Relaxed structures from a DFT study of an ordered monolayer of the carboxylic acid C12H24O2 (R-COOH → RCOO* + H*, R = undecyl, H* on a surface anion) on bare monoclinic HfO2(001)

They can include metastable forms, forms that only their symmetry keeps from distorting, and reference structures, such as a clean host or a free molecule. Many lattices were held, and may come from another functional. Learned potentials proposed many of the starting structures, and made any amorphous part.

A slab (12 C, 24 H, 8 Hf and 18 O atoms), relaxed in rev-vdW-DF2 with the first 6 atoms held:
62
Lattice="5.0895 0 0 0 5.1842 0 0 0 48" pbc="T T F"
O 4.043 3.686 1
O 1.29 1.035 1.263
Hf 2.806 4.949 1.895
Hf 0.106 2.399 2.099
O 1.55 3.67 2.667
O 3.633 1.3 2.998
O 3.937 3.965 3.573
O 0.866 1.607 4.004
Hf 2.476 2.811 4.464
Hf 4.748 0.221 4.829
O 1.25 4.187 5.281
O 3.179 1.306 5.75
O 3.607 3.848 6.157
O 0.429 0.956 6.689
Hf 2.073 4.955 7.105
Hf 4.307 2.373 7.47
O 0.867 3.529 7.906
O 2.767 1.302 8.393
O 3.188 3.953 8.789
O 0.001 1.588 9.317
Hf 1.637 2.747 9.749
Hf 3.94 0.177 10.125
O 0.481 4.203 10.554
H 1.436 0.231 10.88
O 2.134 0.969 10.891
O 3.119 3.386 11.333
O 4.375 1.574 11.89
C 3.961 2.745 12.108
H 4.601 4.535 13.045
H 1.236 2.443 13.193
C 4.441 3.484 13.333
C 0.598 2.876 13.982
H 3.59 3.5 14.044
H 1.181 3.687 14.452
H 4.714 1.04 14.598
H 2.071 0.62 14.752
C 0.291 1.809 15.032
C 1.553 1.146 15.58
H 2.258 1.928 15.924
H 4.814 2.269 15.866
H 3.059 4.153 16.417
H 0.568 4.584 16.411
C 1.291 0.174 16.73
C 2.563 4.692 17.25
H 3.282 0.29 17.565
H 0.798 0.718 17.56
H 4.118 2.554 18.085
H 1.624 2.93 18.092
C 2.329 3.723 18.408
C 3.62 3.086 18.92
H 4.323 3.885 19.227
H 1.827 4.256 19.24
H 0.152 1.004 19.749
H 2.736 1.301 19.772
C 3.42 2.114 20.083
C 4.731 1.512 20.589
H 0.318 2.329 20.902
H 2.909 2.634 20.917
H 3.881 4.879 21.449
C 4.541 0.529 21.743
H 0.412 0.098 22.071
H 4.082 1.024 22.614

A slab (12 C, 24 H, 8 Hf and 18 O atoms), relaxed in rev-vdW-DF2 with the first 6 atoms held:
62
Lattice="5.0895 0 0 0 5.1842 0 0 0 48" pbc="T T F"
O 4.043 3.686 1
O 1.29 1.035 1.263
Hf 2.806 4.949 1.895
Hf 0.106 2.399 2.099
O 1.55 3.67 2.667
O 3.633 1.3 2.998
O 3.937 3.965 3.573
O 0.867 1.606 4.004
Hf 2.477 2.81 4.463
Hf 4.749 0.22 4.829
O 1.25 4.186 5.283
O 3.179 1.303 5.747
O 3.607 3.845 6.156
O 0.427 0.955 6.692
Hf 2.074 4.955 7.105
Hf 4.307 2.374 7.47
O 0.868 3.527 7.912
O 2.762 1.311 8.383
O 3.193 3.96 8.785
O 5.087 1.582 9.327
Hf 1.644 2.73 9.744
Hf 3.958 0.16 10.131
O 0.488 4.188 10.57
H 1.441 0.198 10.86
O 2.144 0.937 10.88
O 3.134 3.316 11.289
O 4.365 1.532 11.961
C 3.883 2.681 12.155
H 4.952 4.168 13.191
H 2.482 4.758 13.189
C 4.166 3.425 13.436
C 2.933 4.149 13.991
H 4.599 2.721 14.166
H 2.171 3.404 14.287
H 1.586 1.196 14.835
H 4.037 0.595 14.87
C 3.258 5.056 15.175
C 2.026 0.625 15.678
H 3.694 4.465 16.005
H 1.251 5.082 15.986
H 3.089 2.307 16.532
H 0.631 2.881 16.505
C 2.32 1.573 16.839
C 1.081 2.311 17.343
H 2.768 0.999 17.675
H 0.314 1.574 17.651
H 2.123 4.007 18.197
H 4.751 4.553 18.163
C 1.363 3.264 18.505
C 0.112 3.987 19.003
H 1.817 2.699 19.343
H 4.442 3.24 19.302
H 3.749 1.026 19.821
H 1.12 0.513 19.867
C 0.37 4.94 20.168
C 4.196 0.46 20.661
H 3.445 4.885 20.948
H 0.828 4.381 21.008
H 0.114 2.167 21.572
C 4.453 1.403 21.835
H 3.535 1.928 22.145
H 4.835 0.851 22.709

A slab (12 C, 24 H, 8 Hf and 18 O atoms), relaxed in rev-vdW-DF2 with the first 6 atoms held:
62
Lattice="5.0895 0 0 0 5.1842 0 0 0 48" pbc="T T F"
O 4.043 3.686 1
O 1.29 1.035 1.263
Hf 2.806 4.949 1.895
Hf 0.106 2.399 2.099
O 1.55 3.67 2.667
O 3.633 1.3 2.998
O 3.944 3.971 3.563
O 0.848 1.629 4.034
Hf 2.49 2.806 4.455
Hf 4.748 0.209 4.837
O 1.286 4.223 5.241
O 3.166 1.29 5.752
O 3.628 3.816 6.13
O 0.378 0.876 6.764
Hf 2.09 4.945 7.077
Hf 4.303 2.372 7.485
O 0.935 3.432 7.807
O 2.762 1.269 8.396
O 3.232 3.947 8.733
O 5.003 1.761 9.476
Hf 1.64 2.82 9.724
Hf 3.917 0.182 10.072
O 0.557 4.363 10.355
H 1.5 0.414 10.877
O 2.189 1.161 10.934
O 3.002 3.681 11.298
O 4.15 0.007 12.391
C 3.534 4.087 12.419
H 1.641 2.179 13.126
H 4.116 2.338 13.399
C 3.474 3.212 13.627
C 2.077 2.695 13.998
H 1.417 3.547 14.249
H 3.936 3.756 14.466
H 0.337 0.65 14.804
H 2.849 0.895 14.89
C 2.177 1.726 15.178
C 0.842 1.153 15.651
H 0.173 1.978 15.964
H 2.673 2.234 16.029
H 4.252 4.273 16.54
H 1.674 4.526 16.498
C 1.016 0.174 16.815
C 4.796 4.788 17.356
H 1.555 0.683 17.638
H 4.136 0.433 17.678
H 3.188 2.672 18.192
H 0.593 3.002 18.201
C 4.995 3.812 18.517
C 3.691 3.201 19.026
H 2.998 4.01 19.326
H 0.417 4.333 19.351
H 2.066 1.106 19.842
H 4.564 1.418 19.893
C 3.875 2.231 20.193
C 2.56 1.626 20.685
H 1.872 2.44 20.98
H 4.373 2.754 21.033
H 3.421 5.014 21.576
C 2.743 0.656 21.851
H 1.784 0.213 22.165
H 3.18 1.166 22.725

A slab (8 Hf and 16 O atoms), relaxed in rev-vdW-DF2 with the first 6 atoms held:
24
Lattice="5.0895 0 0 0 5.1842 0 0 0 48" pbc="T T F"
O 4.043 3.686 1
O 1.29 1.035 1.263
Hf 2.806 4.949 1.895
Hf 0.106 2.399 2.099
O 1.55 3.67 2.667
O 3.633 1.3 2.998
O 3.928 3.965 3.594
O 0.876 1.598 3.987
Hf 2.463 2.814 4.474
Hf 4.744 0.238 4.824
O 1.229 4.176 5.3
O 3.197 1.324 5.734
O 3.59 3.866 6.217
O 0.468 1.014 6.652
Hf 2.042 4.952 7.126
Hf 4.323 2.376 7.479
O 0.825 3.591 7.965
O 2.856 1.221 8.36
O 3.162 3.882 8.948
O 0.145 1.521 9.282
Hf 1.596 2.785 9.85
Hf 3.983 0.235 10.059
O 0.41 4.152 10.692
O 2.745 1.499 10.96

A slab (24 C, 48 H, 24 Hf and 52 O atoms), relaxed in rev-vdW-DF2 with the first 18 atoms held:
148
Lattice="-10.179 5.1842 0 -5.0895 -5.1842 0 0 0 48" pbc="T T F"
O -11.226 -1.498 1
O -6.136 -1.498 1
O -11.226 3.686 1
O -13.978 1.035 1.263
O -8.889 1.035 1.263
O -3.799 1.035 1.263
Hf -12.462 -0.235 1.895
Hf -7.373 -0.235 1.895
Hf -2.283 -0.235 1.895
Hf -4.983 -2.785 2.099
Hf -10.072 2.399 2.099
Hf -4.983 2.399 2.099
O -8.629 -1.515 2.667
O -3.539 -1.515 2.667
O -8.629 3.67 2.667
O -6.546 -3.885 2.998
O -11.635 1.299 2.998
O -6.546 1.299 2.998
O -11.337 -1.217 3.558
O -6.241 -1.235 3.585
O -11.343 3.971 3.587
O -4.208 -3.614 3.99
O -9.3 1.597 3.963
O -4.196 1.568 3.987
Hf -7.705 2.809 4.448
Hf -7.701 -2.386 4.478
Hf -2.608 -2.404 4.469
Hf -5.438 -4.963 4.849
Hf -10.525 0.241 4.81
Hf -5.409 0.203 4.82
O -8.944 -1.004 5.27
O -8.972 4.141 5.34
O -3.89 -1.113 5.367
O -6.958 1.292 5.678
O -7.007 -3.91 5.761
O -12.097 1.288 5.751
O -11.67 -1.333 6.102
O -6.596 -1.366 6.196
O -1.48 -1.347 6.165
O -9.697 1.065 6.592
O -4.626 -4.151 6.706
O -4.615 0.972 6.651
Hf -3.042 -0.298 7.117
Hf -13.199 -0.246 7.109
Hf -8.1 -0.165 7.054
Hf -5.806 2.428 7.406
Hf -5.903 -2.833 7.549
Hf -10.924 2.409 7.537
O -9.338 -1.493 7.912
O -9.344 3.654 8.111
O -4.498 -1.39 8.184
O -7.366 1.364 8.237
O -7.48 -3.925 8.355
O -12.508 1.257 8.405
O -1.927 -1.357 8.749
O -11.963 -1.307 8.677
O -6.982 -1.247 8.891
O -9.997 1.483 9.205
O -4.984 1.681 9.3
O -5.133 -3.676 9.418
Hf -8.329 2.563 9.676
Hf -8.653 -2.147 9.821
Hf -3.405 -2.605 9.889
Hf -5.56 -0.118 9.886
Hf -11.314 0.16 10.035
Hf -1.677 0.344 10.107
O -3.638 -0.609 10.482
O -9.761 -0.868 10.789
O -7.165 1.101 10.761
O -7.618 -3.343 11.029
O -12.809 -1.048 10.969
O -12.276 1.633 10.986
O -10.791 4.291 11.38
H -7.496 0.804 11.631
O -9.529 2.449 11.58
O -5.994 -0.998 11.739
H -13.265 -0.754 11.775
O -4.558 -2.736 11.874
C -10.428 3.216 12.018
C -5.486 -2.027 12.347
H -11.081 0.2 12.84
H -12.122 2.968 13.247
H -7.182 -2.599 13.369
C -11.025 3.009 13.38
C -6.144 -2.35 13.666
H -6.542 2.911 13.661
H -4.982 -4.166 13.858
C -11.226 0.494 13.891
H -10.819 3.949 13.919
H -12.316 0.647 14.029
H -9.421 1.687 13.97
H -6.219 -1.408 14.235
C -10.5 1.81 14.168
C -5.554 -3.481 14.511
H -9.697 -0.894 14.527
H -2.187 0.415 14.466
C -6.52 3.286 14.703
C -10.743 -0.642 14.788
H -7.241 0.552 14.864
H -7.566 3.556 14.96
C -6.661 -4.26 15.234
H -4.83 -3.076 15.242
H -10.593 2.037 15.245
H -5.073 1.785 15.298
H -7.345 -3.553 15.737
H -2.446 -1.652 15.655
C -6.043 2.185 15.653
H -10.722 -0.297 15.841
C -7.039 1.041 15.837
H -10.349 4.569 15.864
H -8.009 1.462 16.166
H -7.988 -1.547 16.319
C -1.073 -0.104 16.254
H -5.672 -0.518 16.474
C -2.128 -1.16 16.595
H -12.825 1.327 16.571
H -5.841 2.636 16.644
C -6.571 0.004 16.858
H -3.036 -0.668 16.996
H -5.828 -4.773 17.175
C -7.64 -1.023 17.23
H -10.795 2.646 17.299
H -13.171 -1.023 17.446
H -8.529 -0.496 17.629
C -12.717 1.714 17.604
C -11.822 2.954 17.576
H -6.243 0.527 17.777
H -3.537 1.593 17.789
H -3.559 -3.186 17.929
H -6.282 -2.584 17.851
H -11.162 0.325 18.177
C -7.158 -2.045 18.26
H -8.542 1.787 18.386
C -13.065 -0.659 18.488
C -12.188 0.593 18.5
H -11.74 3.384 18.593
C -8.241 -3.045 18.665
H -14.087 -0.394 18.821
H -6.44 3.092 18.994
H -9.096 -2.529 19.132
H -6.792 -1.51 19.156
H -2.774 1.396 19.386
C -8.363 2.177 19.402
C -7.437 3.393 19.364
H -12.091 0.963 19.539
H -9.344 2.438 19.831
H -7.939 1.358 20.004
H -12.369 -1.413 20.391

A slab (24 Hf and 48 O atoms), relaxed in rev-vdW-DF2 with the first 18 atoms held:
72
Lattice="-10.179 5.1842 0 -5.0895 -5.1842 0 0 0 48" pbc="T T F"
O -11.226 -1.498 1
O -6.136 -1.498 1
O -11.226 3.686 1
O -13.978 1.035 1.263
O -8.889 1.035 1.263
O -3.799 1.035 1.263
Hf -12.462 -0.235 1.895
Hf -7.373 -0.235 1.895
Hf -2.283 -0.235 1.895
Hf -4.983 -2.785 2.099
Hf -10.072 2.399 2.099
Hf -4.983 2.399 2.099
O -8.629 -1.515 2.667
O -3.539 -1.515 2.667
O -8.629 3.67 2.667
O -6.546 -3.885 2.998
O -11.635 1.3 2.998
O -6.546 1.3 2.998
O -11.34 -1.219 3.593
O -6.25 -1.22 3.593
O -11.341 3.965 3.593
O -4.213 -3.588 3.986
O -9.303 1.597 3.986
O -4.214 1.597 3.987
Hf -7.715 -2.37 4.473
Hf -2.626 -2.37 4.473
Hf -7.715 2.814 4.473
Hf -5.434 -4.948 4.823
Hf -10.524 0.237 4.823
Hf -5.435 0.236 4.823
O -8.949 -1.009 5.298
O -3.86 -1.009 5.298
O -8.949 4.175 5.298
O -6.981 -3.862 5.735
O -12.071 1.322 5.735
O -6.983 1.322 5.735
O -11.678 -1.32 6.214
O -6.588 -1.32 6.214
O -1.499 -1.32 6.214
O -4.621 -4.174 6.652
O -9.712 1.01 6.652
O -4.622 1.01 6.652
Hf -13.225 -0.235 7.126
Hf -8.135 -0.235 7.125
Hf -3.046 -0.234 7.125
Hf -5.856 -2.811 7.477
Hf -10.945 2.372 7.477
Hf -5.856 2.373 7.477
O -9.354 -1.598 7.96
O -4.265 -1.596 7.962
O -9.355 3.588 7.962
O -7.323 -3.962 8.36
O -12.411 1.221 8.36
O -7.324 1.222 8.36
O -12.108 -1.301 8.945
O -7.019 -1.3 8.943
O -1.93 -1.3 8.944
O -4.945 -3.665 9.282
O -10.035 1.52 9.282
O -4.947 1.52 9.282
Hf -8.584 -2.399 9.847
Hf -3.495 -2.397 9.848
Hf -8.584 2.786 9.848
Hf -11.288 0.236 10.059
Hf -6.201 0.237 10.058
Hf -1.11 0.236 10.058
O -9.769 -1.031 10.689
O -4.682 -1.031 10.689
O -9.77 4.154 10.689
O -7.436 -3.681 10.959
O -12.524 1.506 10.959
O -7.438 1.503 10.959

A slab (24 C, 48 H, 24 Hf and 52 O atoms), relaxed in rev-vdW-DF2 with the first 18 atoms held:
148
Lattice="-10.179 5.1842 0 -5.0895 -5.1842 0 0 0 48" pbc="T T F"
O -11.226 -1.498 1
O -6.136 -1.498 1
O -11.226 3.686 1
O -13.978 1.035 1.263
O -8.889 1.035 1.263
O -3.799 1.035 1.263
Hf -12.462 -0.235 1.895
Hf -7.373 -0.235 1.895
Hf -2.283 -0.235 1.895
Hf -4.983 -2.785 2.099
Hf -10.072 2.399 2.099
Hf -4.983 2.399 2.099
O -8.629 -1.515 2.667
O -3.539 -1.515 2.667
O -8.629 3.67 2.667
O -6.546 -3.885 2.998
O -11.635 1.299 2.998
O -6.546 1.299 2.998
O -11.338 -1.218 3.583
O -6.242 -1.222 3.581
O -11.334 3.967 3.563
O -4.206 -3.597 3.975
O -9.313 1.61 3.999
O -4.217 1.587 4.004
Hf -7.697 -2.39 4.462
Hf -2.603 -2.388 4.457
Hf -7.708 2.813 4.47
Hf -5.424 -4.962 4.821
Hf -10.515 0.227 4.824
Hf -5.437 0.218 4.841
O -3.87 -1.052 5.313
O -8.929 -1.004 5.259
O -8.931 4.184 5.302
O -6.999 -3.901 5.743
O -12.08 1.291 5.747
O -7.002 1.299 5.741
O -1.47 -1.358 6.122
O -11.672 -1.353 6.18
O -6.58 -1.351 6.172
O -4.607 -4.141 6.632
O -9.737 0.96 6.678
O -4.67 0.954 6.708
Hf -8.138 -0.271 7.088
Hf -3.018 -0.261 7.08
Hf -13.168 -0.181 7.104
Hf -5.846 -2.804 7.497
Hf -10.91 2.404 7.508
Hf -5.911 2.36 7.484
O -9.352 -1.69 7.865
O -9.313 3.658 7.959
O -4.31 -1.517 8.061
O -7.453 1.265 8.35
O -7.421 -3.926 8.354
O -12.495 1.325 8.406
O -1.849 -1.297 8.673
O -7.016 -1.277 8.846
O -11.987 -1.224 8.87
O -4.997 -3.664 9.239
O -10.06 1.628 9.325
O -5.119 1.515 9.489
Hf -8.524 -2.518 9.704
Hf -3.383 -2.512 9.687
Hf -8.652 3.034 9.896
Hf -1.267 0.21 10.037
Hf -6.643 0.386 10.075
Hf -10.998 0.084 10.188
O -9.351 -0.939 10.572
O -10.019 4.202 10.721
O -2.971 -0.799 10.835
O -7.357 -3.472 10.979
O -7.804 1.58 11.019
O -12.233 1.664 10.961
O -12.501 -1.03 11.371
H -3.536 -0.343 11.481
O -4.584 -2.655 11.587
O -5.854 -0.808 11.593
H -12.24 1.859 11.915
C -5.473 -1.937 12.119
C -11.99 -0.818 12.551
O -11.006 -0.026 12.592
H -8.054 -2.117 12.798
H -9.477 3.794 12.866
C -6.003 -2.342 13.466
H -7.3 2.567 13.499
H -5.766 -3.413 13.571
C -7.494 -2.092 13.744
C -7.485 3.638 13.715
H -4.959 1.953 13.907
H -11.598 2.786 13.899
C -9.004 3.835 13.861
H -5.376 -1.815 14.214
H -7.652 -1.091 14.18
H -2.678 1.017 14.249
H -14.298 -0.339 14.262
H -9.372 1.771 14.353
H -12.026 -1.278 14.63
C -8.034 -3.179 14.677
C -9.616 2.769 14.765
C -4.454 2.052 14.888
C -11.133 2.88 14.902
H -3.515 -3.457 15.007
H -6.974 0.864 15.085
H -9.835 -2.141 15.285
H -11.409 3.888 15.271
H -4.638 -0.034 15.435
H -11.4 0.818 15.461
H -7.522 -3.125 15.657
C -4.947 0.954 15.833
C -11.7 1.815 15.837
H -9.157 2.812 15.772
C -13.217 1.862 15.998
C -6.456 0.963 16.058
H -5.571 -4.454 16.166
H -8.982 -0.125 16.268
H -3.344 -2.318 16.35
H -6.758 1.948 16.464
H -6.685 -1.127 16.58
H -13.458 -0.201 16.61
H -4.434 1.055 16.808
H -11.225 1.918 16.832
C -6.949 -0.136 16.999
C -13.748 0.806 16.968
C -5.083 -4.323 17.151
H -2.49 -0.329 17.225
C -8.456 -0.068 17.241
H -10.992 -1.178 17.359
H -5.374 -3.313 17.502
H -8.71 0.925 17.662
H -8.712 -2.151 17.767
H -10.387 3.99 17.797
H -6.415 -0.064 17.967
H -13.253 0.93 17.951
C -0.537 -0.187 18.122
C -8.991 -1.158 18.168
C -2.061 -0.166 18.23
C -10.508 -1.097 18.351
H -2.389 0.846 18.539
H -10.788 -0.099 18.739
H -2.297 -2.222 18.917
H -5.687 1.998 18.915
H -0.09 -0.028 19.123
H -3.721 -1.197 19.218
C -2.618 -1.206 19.2
H -8.496 -1.079 19.156
C -5.961 3.002 19.279
H -7.059 3.043 19.356
H -2.265 -1.021 20.228
H -10.639 -2.076 20.296

A slab (24 C, 48 H, 24 Hf and 52 O atoms), relaxed in rev-vdW-DF2 with the first 18 atoms held:
148
Lattice="-10.179 5.1842 0 -5.0895 -5.1842 0 0 0 48" pbc="T T F"
O -11.226 -1.498 1
O -6.136 -1.498 1
O -11.226 3.686 1
O -13.978 1.035 1.263
O -8.889 1.035 1.263
O -3.799 1.035 1.263
Hf -12.462 -0.235 1.895
Hf -7.373 -0.235 1.895
Hf -2.283 -0.235 1.895
Hf -4.983 -2.785 2.099
Hf -10.072 2.399 2.099
Hf -4.983 2.399 2.099
O -8.629 -1.515 2.667
O -3.539 -1.515 2.667
O -8.629 3.67 2.667
O -6.546 -3.885 2.998
O -11.635 1.299 2.998
O -6.546 1.299 2.998
O -11.336 -1.219 3.578
O -6.244 -1.223 3.589
O -11.338 3.969 3.567
O -4.209 -3.594 3.976
O -9.307 1.603 3.992
O -4.213 1.581 4
Hf -7.7 -2.391 4.47
Hf -2.61 -2.383 4.462
Hf -7.706 2.811 4.464
Hf -5.435 -4.953 4.82
Hf -10.516 0.228 4.819
Hf -5.43 0.215 4.842
O -3.874 -1.058 5.334
O -8.939 -1.017 5.274
O -8.94 4.183 5.293
O -7.001 -3.897 5.745
O -12.08 1.297 5.741
O -6.991 1.3 5.731
O -1.476 -1.345 6.131
O -11.675 -1.349 6.169
O -6.581 -1.346 6.195
O -4.607 -4.129 6.632
O -9.727 0.976 6.659
O -4.647 0.972 6.698
Hf -8.14 -0.263 7.094
Hf -3.014 -0.256 7.105
Hf -13.188 -0.191 7.084
Hf -5.829 -2.795 7.525
Hf -10.908 2.408 7.494
Hf -5.898 2.358 7.466
O -9.388 -1.628 7.914
O -9.336 3.665 7.949
O -4.297 -1.509 8.1
O -7.423 1.261 8.329
O -7.407 -3.916 8.37
O -12.46 1.285 8.408
O -1.837 -1.307 8.702
O -12.051 -1.268 8.827
O -7.04 -1.261 8.878
O -4.97 -3.656 9.255
O -10.047 1.623 9.301
O -5.09 1.528 9.45
Hf -3.339 -2.523 9.743
Hf -8.553 -2.459 9.757
Hf -8.66 3.024 9.888
Hf -11.102 0.08 10.048
Hf -1.257 0.232 10.053
Hf -6.59 0.401 10.064
O -9.508 -0.949 10.646
O -9.958 4.248 10.724
O -2.938 -0.794 10.863
O -7.36 -3.447 10.981
O -12.184 1.62 10.977
O -7.794 1.565 10.98
O -12.379 -0.982 11.46
O -4.574 -2.645 11.59
O -5.833 -0.794 11.585
H -3.473 -0.383 11.562
H -12.42 1.373 11.942
C -5.468 -1.927 12.116
C -12.789 -0.688 12.695
H -8.061 -1.954 12.765
H -8.234 2.439 13.002
H -10.378 3.773 13.077
O -12.662 0.457 13.168
C -6.032 -2.334 13.447
H -5.845 -3.416 13.538
C -8.295 3.4 13.533
C -7.512 -2.009 13.715
H -5.071 2.149 13.842
C -9.74 3.697 13.974
H -2.823 1.102 14.124
H -5.385 -1.853 14.209
H -7.614 -1.021 14.196
H -12.349 2.765 14.332
H -10.139 1.618 14.408
H -7.657 3.332 14.435
H -9.772 4.678 14.483
C -8.127 -3.1 14.593
C -4.545 2.193 14.817
C -10.271 2.604 14.898
H -7.101 1.018 15.052
H -9.883 -2.006 15.258
H -4.767 0.097 15.296
C -11.746 2.77 15.26
H -4.084 -3.567 15.445
H -7.615 -3.12 15.575
H -1.728 -1.427 15.736
H -11.982 0.683 15.743
C -5.048 1.076 15.735
H -9.663 2.571 15.823
C -6.55 1.092 16.009
C -12.246 1.662 16.186
H -9.064 -0.032 16.29
C -3.574 -3.479 16.424
H -6.74 -1.011 16.496
H -6.833 2.067 16.451
H -6.11 -4.574 16.614
H -4.506 1.135 16.698
H -3.861 -2.492 16.837
H -14.006 -0.386 16.924
C -7.003 -0.031 16.943
C -8.501 0.008 17.243
H -11.713 1.72 17.155
H -11.015 -1.138 17.439
C -14.262 0.604 17.353
C -5.59 -4.503 17.59
H -8.7 -2.094 17.716
H -3.034 -0.428 17.694
H -8.754 0.985 17.701
H -6.435 0.028 17.892
H -5.844 -3.504 17.996
H -10.943 3.788 18.138
C -8.978 -1.118 18.159
H -13.731 0.66 18.324
C -10.487 -1.09 18.41
C -1.045 -0.397 18.526
C -2.564 -0.331 18.69
H -10.765 -0.116 18.853
H -5.603 1.978 18.897
H -8.442 -1.06 19.126
H -2.846 0.672 19.064
H -2.858 -2.413 19.269
C -5.878 2.961 19.315
H -6.972 2.977 19.442
H -0.56 -0.305 19.517
C -3.122 -1.403 19.625
H -4.22 -1.35 19.695
H -10.512 -2.152 20.316
H -2.715 -1.293 20.643

A slab (24 C, 48 H, 24 Hf and 52 O atoms), relaxed in rev-vdW-DF2 with the first 18 atoms held:
148
Lattice="-10.179 5.1842 0 -5.0895 -5.1842 0 0 0 48" pbc="T T F"
O -11.226 -1.498 1
O -6.136 -1.498 1
O -11.226 3.686 1
O -13.978 1.035 1.263
O -8.889 1.035 1.263
O -3.799 1.035 1.263
Hf -12.462 -0.235 1.895
Hf -7.373 -0.235 1.895
Hf -2.283 -0.235 1.895
Hf -4.983 -2.785 2.099
Hf -10.072 2.399 2.099
Hf -4.983 2.399 2.099
O -8.629 -1.515 2.667
O -3.539 -1.515 2.667
O -8.629 3.67 2.667
O -6.546 -3.885 2.998
O -11.635 1.299 2.998
O -6.546 1.299 2.998
O -11.333 -1.208 3.568
O -6.233 -1.225 3.57
O -11.335 3.967 3.587
O -4.223 -3.586 4.003
O -9.325 1.625 4.012
O -4.223 1.604 4.016
Hf -7.688 -2.383 4.462
Hf -2.604 -2.396 4.468
Hf -7.704 2.814 4.452
Hf -5.422 -4.97 4.838
Hf -10.535 0.235 4.828
Hf -5.42 0.204 4.833
O -8.901 -0.95 5.225
O -3.836 -1.03 5.301
O -8.927 4.179 5.293
O -6.991 -3.9 5.746
O -12.105 1.288 5.737
O -6.997 1.301 5.734
O -11.657 -1.341 6.13
O -6.563 -1.361 6.153
O -1.465 -1.365 6.197
O -4.635 -4.229 6.71
O -9.776 0.949 6.734
O -4.677 0.923 6.705
Hf -3.01 -0.259 7.108
Hf -13.173 -0.238 7.116
Hf -8.12 -0.238 7.053
Hf -5.893 2.378 7.422
Hf -5.831 -2.819 7.496
Hf -10.916 2.413 7.558
O -9.312 -1.696 7.762
O -9.238 3.493 7.941
O -4.272 -1.573 7.993
O -7.413 -3.913 8.365
O -12.428 1.256 8.387
O -7.429 1.282 8.36
O -12.003 -1.275 8.796
O -7.003 -1.282 8.765
O -1.911 -1.224 8.853
O -5.096 1.637 9.341
O -5.07 -3.56 9.368
O -10.155 1.717 9.545
Hf -8.53 -2.481 9.611
Hf -8.382 2.661 9.814
Hf -3.522 -2.324 9.908
Hf -6.203 0.139 9.984
Hf -11.469 0.288 10.109
Hf -1.238 0.288 10.166
O -9.479 -0.855 10.458
O -9.561 4.289 10.525
O -4.855 -1.066 10.745
O -7.568 -3.536 10.939
H -8.892 -0.158 10.881
O -12.981 1.265 10.911
H -14.084 -0.205 10.975
O -7.638 1.064 10.966
O -12.167 -1.468 11.363
O -2.236 -1.295 11.401
C -11.474 -1.074 12.405
O -11.006 0.098 12.361
C -1.58 -1.015 12.495
O -0.875 0.032 12.463
H -9.192 -2.503 12.66
H -9.863 2.376 13.089
H -6.515 2.194 13.328
H -12.38 2.338 13.376
C -11.13 -2.015 13.515
C -9.594 -2.122 13.614
H -9.184 -1.104 13.739
C -11.775 3.216 13.651
H -7.173 -3.336 13.79
C -10.328 2.817 13.991
H -9.756 3.733 14.224
H -8.314 1.068 14.41
H -11.534 -1.603 14.458
H -2.067 -1.469 14.517
H -4.368 1.128 14.582
C -9.089 -3.023 14.736
H -5.122 -4.304 14.82
C -7.559 -3.026 14.777
H -7.199 -1.99 14.935
H -10.762 0.902 14.91
C -10.192 1.82 15.141
C -8.713 1.494 15.352
H -8.171 2.448 15.502
H -9.496 -2.69 15.711
H -6.443 0.043 15.65
H -2.298 0.231 15.737
C -5.45 -3.998 15.831
H -13.209 -0.212 15.832
C -6.977 -3.932 15.858
H -5.035 -2.984 15.993
H -10.627 2.242 16.067
H -8.82 -0.433 16.357
C -8.354 0.56 16.506
C -6.836 0.416 16.617
H -4.45 -0.865 16.743
H -6.395 1.423 16.744
H -10.398 4.405 16.725
C -13.53 0.13 16.838
C -4.874 -4.955 16.873
H -7.319 -3.596 16.857
H -11.115 -1.265 16.877
H -13.093 1.139 16.963
H -8.763 0.955 17.457
H -6.742 -1.509 17.612
H -2.375 -1.848 17.687
C -4.799 -0.552 17.747
C -6.327 -0.49 17.736
H -8.295 3.366 17.78
H -5.195 -4.639 17.885
C -11.431 -0.882 17.867
C -12.956 -0.804 17.904
H -11.018 0.141 17.937
H -4.398 0.47 17.895
H -4.602 -2.505 18.664
C -2.665 -1.536 18.709
H -6.696 -0.124 18.714
C -4.192 -1.484 18.794
H -2.262 -0.514 18.834
H -9.734 -1.81 18.889
H -13.283 -0.459 18.904
H -6.138 2.404 18.929
C -10.832 -1.751 18.97
H -12.573 1.682 19.616
H -11.104 2.688 19.622
C -12.201 2.714 19.732
H -4.495 -1.158 19.807
H -11.073 -1.345 19.966
H -2.249 -2.15 20.761
